Relaxed structures from a DFT study of Ga on As's site at the Ga core of the 30° Shockley partial in GaAs (F-43m)

They can include metastable forms and reference structures, such as a clean host or a free molecule. Learned potentials proposed many of the starting structures, and made any amorphous part.

The defect in the dipole's cell (As287Ga289, charge +1, net moment 1 μB), relaxed in r2SCAN:
576
Lattice="21.4436 -19.6645 0.9696 20.3312 19.6645 -0.8532 0 0 16.0337" pbc="T T T"
As 12.493 9.407 -0.349
Ga 28.722 10.221 -0.288
As 17.194 6.136 -0.177
Ga 26.453 6.943 -0.205
As 19.486 9.398 -0.162
As 26.424 9.392 -0.21
Ga 14.827 10.216 -0.229
Ga 21.802 10.211 -0.158
As 14.851 12.679 -0.206
Ga 24.112 13.48 -0.154
As 21.913 2.854 -0.06
Ga 17.26 3.685 -0.109
Ga 24.217 3.673 -0.088
As 24.15 6.125 -0.146
Ga 19.514 6.945 -0.146
As 21.802 12.665 -0.127
Ga 17.182 13.491 -0.135
As 17.245 15.95 -0.054
As 24.135 15.934 -0.082
Ga 19.579 16.781 -0.027
As 12.968 -0.455 0.145
As 19.729 -0.411 0.08
Ga 15.213 0.415 0.061
Ga 22.033 0.402 0.069
Ga 19.868 -2.861 0.189
Ga 12.986 -2.916 0.288
Ga 26.883 -2.83 0.274
As 29.293 -6.928 0.422
Ga 10.728 -6.303 0.466
Ga 31.615 -6.052 0.525
As 10.756 -3.894 0.474
As 31.62 -3.547 0.456
As 8.392 -7.009 0.593
Ga 6.098 -2.899 0.715
Ga 34 -2.843 0.819
As 6.138 -0.425 0.855
Ga 3.901 0.446 0.959
As 34.339 -0.389 1.095
As 41.217 -0.419 1.093
Ga 38.93 0.423 1.146
As 4.22 2.887 1.197
Ga 6.582 3.688 1.266
Ga 34.55 3.803 1.441
As 6.636 6.145 1.372
As 34.549 6.229 1.508
As 32.263 3.034 1.628
Ga 8.981 6.927 1.564
Ga 11.326 10.248 1.629
Ga 32.242 0.616 1.683
As 11.427 2.81 1.687
As 13.688 6.131 1.729
Ga 29.909 6.989 1.671
As 29.894 9.429 1.694
As 9.58 -0.621 1.762
Ga 13.743 3.675 1.805
Ga 27.671 3.685 1.828
As 27.62 6.139 1.793
Ga 16.016 6.947 1.812
As 15.998 9.404 1.789
As 22.958 9.392 1.842
Ga 18.323 10.215 1.839
Ga 25.266 10.205 1.802
As 25.26 12.655 1.831
As 18.432 2.859 1.919
As 25.381 2.854 1.92
Ga 20.744 3.674 1.929
As 20.677 6.126 1.867
Ga 22.988 6.94 1.856
As 18.337 12.672 1.87
Ga 20.657 13.489 1.888
Ga 25.545 0.399 2.032
As 20.708 15.945 1.967
Ga 23.025 16.777 1.951
As 16.277 -0.413 2.121
As 23.235 -0.414 2.071
Ga 30.163 -0.402 2.114
Ga 11.764 0.396 2.078
Ga 18.575 0.411 2.08
As 18.736 -16.779 2.185
Ga 21.051 -15.95 2.162
As 21.11 -13.496 2.243
As 21.048 -3.678 2.201
Ga 16.409 -2.865 2.221
Ga 23.361 -2.865 2.208
Ga 23.43 -12.68 2.259
Ga 16.523 -12.643 2.293
As 16.511 -10.2 2.326
As 23.45 -10.224 2.291
Ga 18.82 -9.391 2.287
Ga 25.775 -9.413 2.341
As 25.766 -6.956 2.321
As 18.793 -6.942 2.275
Ga 14.155 -6.155 2.349
Ga 21.106 -6.129 2.263
As 14.116 -3.702 2.307
As 28.075 -3.677 2.319
Ga 28.091 -6.137 2.402
Ga 9.555 -3.009 2.405
As 30.447 -10.26 2.496
Ga 11.875 -9.437 2.458
As 11.861 -6.996 2.491
Ga 30.409 -2.827 2.48
As 32.785 -6.937 2.557
Ga 7.232 -6.2 2.61
As 7.249 -3.756 2.664
Ga 7.492 0.415 2.743
Ga 35.125 -6.154 2.756
As 35.174 -3.688 2.828
Ga 37.528 -2.886 2.924
As 2.832 -0.423 2.968
Ga 0.55 0.425 3.023
As 37.733 -0.421 3.125
Ga 35.465 0.458 3.154
As 7.796 2.828 3.259
As 35.625 2.909 3.423
Ga 33.381 6.985 3.54
Ga 10.17 3.586 3.613
Ga 31.044 3.776 3.635
As 10.163 6.071 3.602
As 31.063 6.208 3.665
Ga 12.492 6.928 3.708
As 12.492 9.403 3.661
Ga 28.733 10.225 3.713
As 28.809 2.843 3.839
As 17.188 6.128 3.832
Ga 26.456 6.951 3.799
As 19.487 9.397 3.845
As 26.429 9.401 3.796
Ga 14.823 10.22 3.78
Ga 21.804 10.212 3.85
As 14.842 12.686 3.803
As 14.927 2.855 3.853
As 21.915 2.855 3.944
Ga 17.252 3.673 3.902
Ga 24.214 3.673 3.914
As 24.154 6.126 3.858
Ga 19.509 6.941 3.863
As 21.814 12.669 3.879
Ga 17.175 13.491 3.874
Ga 24.128 13.489 3.852
As 24.18 15.948 3.922
Ga 28.897 0.358 4.039
As 17.228 15.95 3.955
Ga 19.559 16.778 3.981
As 19.766 -0.416 4.075
As 26.618 -0.432 4.113
Ga 15.056 0.411 4.093
Ga 22.06 0.404 4.056
As 22.186 -16.779 4.161
Ga 24.516 -15.95 4.178
Ga 17.606 -15.944 4.209
As 17.576 -3.688 4.222
As 24.527 -3.694 4.241
Ga 19.878 -2.867 4.194
As 12.732 -0.435 4.2
As 17.645 -13.49 4.285
As 24.583 -13.497 4.267
Ga 19.958 -12.673 4.256
Ga 26.915 -12.689 4.336
As 19.967 -10.219 4.289
Ga 15.348 -9.411 4.344
Ga 22.284 -9.407 4.292
As 15.325 -6.963 4.338
As 22.263 -6.954 4.278
Ga 17.63 -6.139 4.281
Ga 24.583 -6.146 4.309
Ga 12.939 -2.883 4.3
Ga 26.846 -2.883 4.276
As 13.046 -10.244 4.427
As 26.945 -10.229 4.36
As 29.287 -6.951 4.433
Ga 29.278 -9.422 4.476
Ga 10.669 -6.14 4.482
As 10.636 -3.661 4.497
As 31.652 -3.666 4.488
As 8.383 -6.993 4.599
Ga 31.626 -6.137 4.553
Ga 6.169 -2.901 4.717
Ga 34 -2.891 4.84
As 6.415 -0.438 4.813
Ga 4.09 0.418 4.931
As 34.263 -0.42 5.145
As 41.136 -0.42 5.106
Ga 38.849 0.426 5.168
As 4.25 2.874 5.196
Ga 6.598 3.676 5.26
As 6.646 6.136 5.369
Ga 32.152 0.638 5.532
Ga 34.528 3.766 5.467
As 34.528 6.201 5.531
As 32.207 3.024 5.648
Ga 8.986 6.923 5.567
Ga 11.331 10.23 5.649
As 11.387 2.786 5.718
As 13.677 6.113 5.743
Ga 29.902 6.99 5.69
As 29.89 9.429 5.7
Ga 13.724 3.65 5.823
Ga 27.649 3.685 5.843
As 27.612 6.14 5.797
Ga 16.008 6.937 5.82
As 15.995 9.397 5.793
As 22.957 9.389 5.85
Ga 18.322 10.211 5.844
Ga 25.265 10.199 5.81
As 25.255 12.648 5.844
As 18.437 2.858 5.925
As 25.362 2.852 5.93
Ga 20.747 3.673 5.936
As 20.679 6.125 5.874
Ga 22.989 6.937 5.862
As 18.339 12.669 5.871
Ga 20.66 13.489 5.889
Ga 23.031 16.783 5.941
As 20.714 15.946 5.961
As 16.301 -0.42 6.067
As 23.173 -0.426 6.099
As 30.096 -0.438 6.097
Ga 18.592 0.409 6.052
Ga 25.455 0.4 6.086
As 18.719 -16.78 6.202
Ga 21.039 -15.949 6.175
As 21.034 -3.688 6.217
Ga 16.409 -2.871 6.215
Ga 23.345 -2.876 6.223
As 21.102 -13.496 6.254
Ga 16.506 -12.661 6.307
Ga 23.423 -12.675 6.27
As 16.5 -10.214 6.341
As 23.447 -10.221 6.301
Ga 18.811 -9.402 6.299
As 18.784 -6.951 6.29
As 25.766 -6.955 6.33
Ga 14.159 -6.16 6.343
Ga 21.096 -6.139 6.277
As 14.117 -3.708 6.285
As 28.057 -3.681 6.326
Ga 11.628 0.385 6.274
Ga 11.873 -9.444 6.431
Ga 25.773 -9.413 6.353
As 11.863 -7.004 6.431
Ga 28.094 -6.143 6.412
Ga 30.398 -2.881 6.415
As 30.449 -10.267 6.505
As 32.795 -6.964 6.588
Ga 7.226 -6.213 6.628
Ga 9.523 -3.008 6.621
As 7.225 -3.774 6.71
Ga 35.126 -6.15 6.774
As 35.168 -3.681 6.865
Ga 37.521 -2.881 6.938
As 2.863 -0.414 6.902
Ga 7.354 0.436 6.942
Ga 0.572 0.425 6.971
As 37.665 -0.414 7.151
As 9.518 -0.615 7.252
Ga 35.37 0.458 7.266
As 7.761 2.854 7.287
As 35.596 2.907 7.46
Ga 10.15 3.602 7.636
As 10.155 6.08 7.614
Ga 33.368 7.004 7.56
Ga 31.042 3.762 7.712
As 31.06 6.201 7.677
Ga 12.491 6.925 7.722
As 12.497 9.397 7.677
Ga 28.722 10.218 7.72
As 17.194 6.134 7.839
Ga 26.45 6.94 7.815
As 26.423 9.39 7.803
Ga 14.828 10.215 7.786
As 14.854 12.679 7.808
As 14.948 2.854 7.86
As 28.789 2.884 7.857
Ga 17.261 3.683 7.908
Ga 24.21 3.672 7.935
As 24.147 6.124 7.869
Ga 19.514 6.944 7.871
As 19.486 9.397 7.853
Ga 21.802 10.209 7.858
As 21.803 12.664 7.887
Ga 17.186 13.49 7.877
Ga 24.112 13.48 7.859
As 24.136 15.934 7.931
As 21.908 2.852 7.957
As 17.248 15.948 7.952
Ga 19.58 16.782 7.981
As 19.716 -0.415 8.097
As 26.645 -0.424 8.086
Ga 15.215 0.415 8.078
Ga 22.015 0.4 8.087
Ga 28.913 0.445 8.05
As 22.194 -16.781 8.158
Ga 24.524 -15.953 8.175
Ga 17.583 -15.949 8.225
As 17.558 -3.683 8.234
As 24.529 -3.69 8.248
Ga 19.863 -2.866 8.207
As 12.97 -0.455 8.162
As 17.636 -13.495 8.298
As 24.587 -13.499 8.266
Ga 19.951 -12.677 8.267
Ga 26.922 -12.697 8.338
As 19.966 -10.223 8.298
Ga 22.283 -9.408 8.303
As 15.31 -6.956 8.35
As 22.266 -6.955 8.287
Ga 17.617 -6.136 8.292
Ga 24.585 -6.144 8.318
Ga 12.987 -2.916 8.305
Ga 26.847 -2.873 8.292
As 13.025 -10.214 8.438
As 26.949 -10.234 8.367
Ga 15.336 -9.406 8.355
As 29.289 -6.948 8.443
Ga 29.282 -9.421 8.483
Ga 10.728 -6.305 8.481
Ga 31.62 -6.099 8.548
As 10.756 -3.896 8.49
As 31.645 -3.617 8.481
As 8.392 -7.012 8.604
Ga 6.099 -2.9 8.729
Ga 34.001 -2.812 8.871
As 6.141 -0.426 8.867
Ga 3.905 0.446 8.968
As 41.204 -0.417 9.087
Ga 38.91 0.42 9.138
As 34.138 -0.359 9.24
As 4.223 2.887 9.212
Ga 6.584 3.687 9.282
As 6.638 6.144 9.389
Ga 34.482 3.762 9.504
As 34.526 6.2 9.54
Ga 8.982 6.927 9.582
As 11.428 2.809 9.705
As 32.186 3 9.689
Ga 29.897 7.008 9.694
As 29.888 9.443 9.707
Ga 11.328 10.245 9.653
As 9.581 -0.621 9.778
Ga 13.744 3.673 9.824
As 13.69 6.129 9.751
As 27.614 6.143 9.812
Ga 16.017 6.946 9.828
As 16 9.403 9.804
Ga 25.266 10.207 9.817
As 25.26 12.657 9.845
As 18.432 2.859 9.938
As 25.372 2.856 9.945
Ga 27.661 3.69 9.889
As 20.677 6.126 9.885
Ga 22.989 6.939 9.876
As 22.958 9.392 9.858
Ga 18.325 10.215 9.854
As 18.339 12.672 9.883
Ga 20.659 13.49 9.902
As 30.033 -0.414 10.036
Ga 20.744 3.674 9.95
As 20.709 15.946 9.977
Ga 23.026 16.777 9.964
As 16.277 -0.413 10.14
As 23.201 -0.421 10.095
Ga 11.765 0.396 10.095
Ga 18.575 0.411 10.103
Ga 25.493 0.404 10.082
As 18.729 -16.784 10.201
Ga 21.044 -15.952 10.175
As 21.039 -3.684 10.22
Ga 16.409 -2.865 10.24
Ga 23.35 -2.871 10.232
As 21.106 -13.499 10.259
Ga 16.499 -12.659 10.317
Ga 23.428 -12.681 10.275
As 16.501 -10.212 10.345
As 23.448 -10.226 10.309
Ga 18.811 -9.4 10.305
As 25.764 -6.958 10.338
As 18.787 -6.949 10.293
Ga 21.099 -6.136 10.283
As 14.116 -3.701 10.325
As 28.045 -3.684 10.336
Ga 25.773 -9.414 10.358
Ga 14.155 -6.153 10.367
Ga 28.089 -6.141 10.418
Ga 9.554 -3.009 10.42
Ga 30.363 -2.832 10.392
Ga 32.164 0.66 10.394
As 30.449 -10.261 10.516
Ga 11.873 -9.433 10.477
As 11.86 -6.993 10.507
As 32.794 -6.943 10.583
Ga 7.232 -6.201 10.624
As 7.249 -3.757 10.68
Ga 35.134 -6.153 10.772
As 35.194 -3.692 10.847
Ga 7.491 0.415 10.759
Ga 37.548 -2.886 10.936
As 2.836 -0.423 10.973
Ga 0.557 0.426 11.019
As 37.787 -0.43 11.129
Ga 35.508 0.382 11.196
As 7.797 2.827 11.276
As 35.621 2.866 11.445
Ga 10.171 3.586 11.63
As 10.164 6.071 11.62
Ga 33.376 7.003 11.564
Ga 31.077 3.854 11.706
As 31.05 6.268 11.691
Ga 12.492 6.93 11.729
As 12.494 9.406 11.684
Ga 28.731 10.232 11.732
As 17.189 6.129 11.85
Ga 26.455 6.961 11.82
As 26.427 9.409 11.812
Ga 14.826 10.217 11.796
As 14.848 12.68 11.817
As 14.928 2.855 11.871
As 28.838 2.868 11.867
Ga 17.253 3.674 11.921
Ga 24.216 3.674 11.946
As 24.155 6.128 11.878
Ga 19.51 6.942 11.882
As 19.487 9.398 11.862
Ga 21.805 10.214 11.867
As 21.813 12.671 11.896
Ga 17.18 13.487 11.89
Ga 24.127 13.49 11.869
As 24.177 15.949 11.939
As 21.916 2.856 11.966
As 17.239 15.944 11.97
Ga 19.567 16.776 11.996
As 19.767 -0.414 12.1
As 26.629 -0.416 12.115
Ga 15.057 0.412 12.113
Ga 22.061 0.406 12.094
Ga 28.912 0.39 12.055
As 22.189 -16.778 12.17
Ga 17.583 -15.951 12.222
Ga 24.518 -15.948 12.191
As 17.578 -3.685 12.241
Ga 19.88 -2.865 12.216
As 12.732 -0.433 12.218
As 17.643 -13.495 12.301
As 24.587 -13.494 12.282
Ga 19.955 -12.674 12.272
As 19.967 -10.22 12.306
Ga 22.284 -9.405 12.309
As 22.266 -6.951 12.296
Ga 17.632 -6.136 12.299
Ga 24.586 -6.14 12.327
As 24.531 -3.688 12.259
Ga 12.939 -2.881 12.317
Ga 26.847 -2.861 12.305
Ga 26.919 -12.682 12.352
As 13.05 -10.23 12.446
As 26.951 -10.22 12.376
Ga 15.35 -9.403 12.361
As 15.328 -6.957 12.355
As 29.298 -6.931 12.447
Ga 29.285 -9.406 12.49
Ga 10.669 -6.136 12.499
Ga 31.627 -6.065 12.544
As 10.635 -3.658 12.514
As 31.658 -3.578 12.459
As 8.382 -6.987 12.616
Ga 6.167 -2.902 12.733
As 6.41 -0.438 12.829
Ga 34.045 -2.845 12.854
Ga 4.084 0.419 12.946
Ga 32.254 0.649 12.889
As 41.182 -0.424 13.112
As 34.398 -0.422 13.225
Ga 38.912 0.426 13.161
As 4.248 2.876 13.211
Ga 6.598 3.678 13.276
As 6.647 6.14 13.385
Ga 34.517 3.773 13.466
As 34.541 6.209 13.541
As 32.24 2.985 13.643
Ga 8.987 6.93 13.583
As 11.386 2.787 13.735
Ga 29.897 7.019 13.717
As 29.889 9.452 13.725
Ga 11.324 10.259 13.659
Ga 13.724 3.65 13.84
Ga 27.669 3.704 13.847
As 13.678 6.114 13.761
As 27.613 6.155 13.813
Ga 16.009 6.938 13.837
As 15.996 9.398 13.812
Ga 25.265 10.202 13.83
As 18.438 2.86 13.944
As 20.68 6.127 13.892
Ga 22.99 6.939 13.881
As 22.957 9.391 13.868
Ga 18.322 10.212 13.863
As 18.339 12.669 13.892
As 25.254 12.651 13.862
Ga 20.66 13.49 13.909
As 30.252 -0.317 14.008
As 25.381 2.858 13.952
Ga 20.747 3.675 13.957
As 20.713 15.947 13.982
Ga 23.03 16.784 13.961
As 16.302 -0.418 14.087
As 23.212 -0.414 14.123
Ga 18.593 0.411 14.074
Ga 25.511 0.405 14.123
As 18.732 -16.777 14.205
Ga 21.045 -15.945 14.184
As 21.046 -3.679 14.235
Ga 16.411 -2.868 14.232
Ga 23.358 -2.864 14.246
As 21.11 -13.491 14.267
Ga 16.512 -12.651 14.32
Ga 23.429 -12.668 14.284
As 23.454 -10.213 14.316
Ga 18.817 -9.394 14.316
As 18.791 -6.943 14.306
As 25.779 -6.94 14.345
Ga 21.103 -6.131 14.294
As 14.119 -3.704 14.302
As 28.082 -3.647 14.337
Ga 11.625 0.385 14.291
As 16.508 -10.205 14.357
Ga 11.875 -9.432 14.448
Ga 25.78 -9.399 14.368
As 11.864 -6.994 14.448
Ga 14.161 -6.154 14.36
Ga 28.106 -6.109 14.421
Ga 30.401 -2.752 14.375
As 30.45 -10.256 14.52
As 32.786 -6.922 14.588
Ga 7.226 -6.213 14.648
Ga 9.522 -3.007 14.639
As 7.223 -3.773 14.728
Ga 35.132 -6.155 14.786
As 35.187 -3.698 14.868
As 2.866 -0.414 14.925
Ga 37.538 -2.883 14.953
Ga 0.577 0.427 14.997
Ga 7.348 0.436 14.96
As 37.795 -0.425 15.158
Ga 35.547 0.468 15.201
As 9.514 -0.614 15.27
As 7.758 2.854 15.303
As 35.638 2.919 15.442
As 10.154 6.083 15.629
Ga 33.379 7.018 15.56
Ga 10.148 3.604 15.652
Ga 31.078 3.767 15.661
As 31.078 6.209 15.684
Ga 12.488 6.933 15.734
As 28.821 2.903 15.845
As 14.948 2.854 15.877
As 26.779 -0.379 16.096
Ga 29.131 0.476 16.085
As 22.194 -16.778 16.174
Ga 24.525 -15.951 16.192
Ga 17.609 -15.936 16.23
As 17.654 -13.483 16.308
As 24.59 -13.496 16.282
Ga 19.964 -12.667 16.281
As 19.976 -10.213 16.314
Ga 22.292 -9.397 16.318
As 22.279 -6.942 16.303
Ga 17.622 -6.131 16.308
Ga 24.6 -6.125 16.333
As 17.563 -3.679 16.25
As 24.561 -3.669 16.265
Ga 26.924 -12.692 16.354
As 26.952 -10.226 16.382
Ga 15.342 -9.398 16.368
As 15.314 -6.949 16.365
As 13.032 -10.203 16.452
Ga 29.285 -9.408 16.498
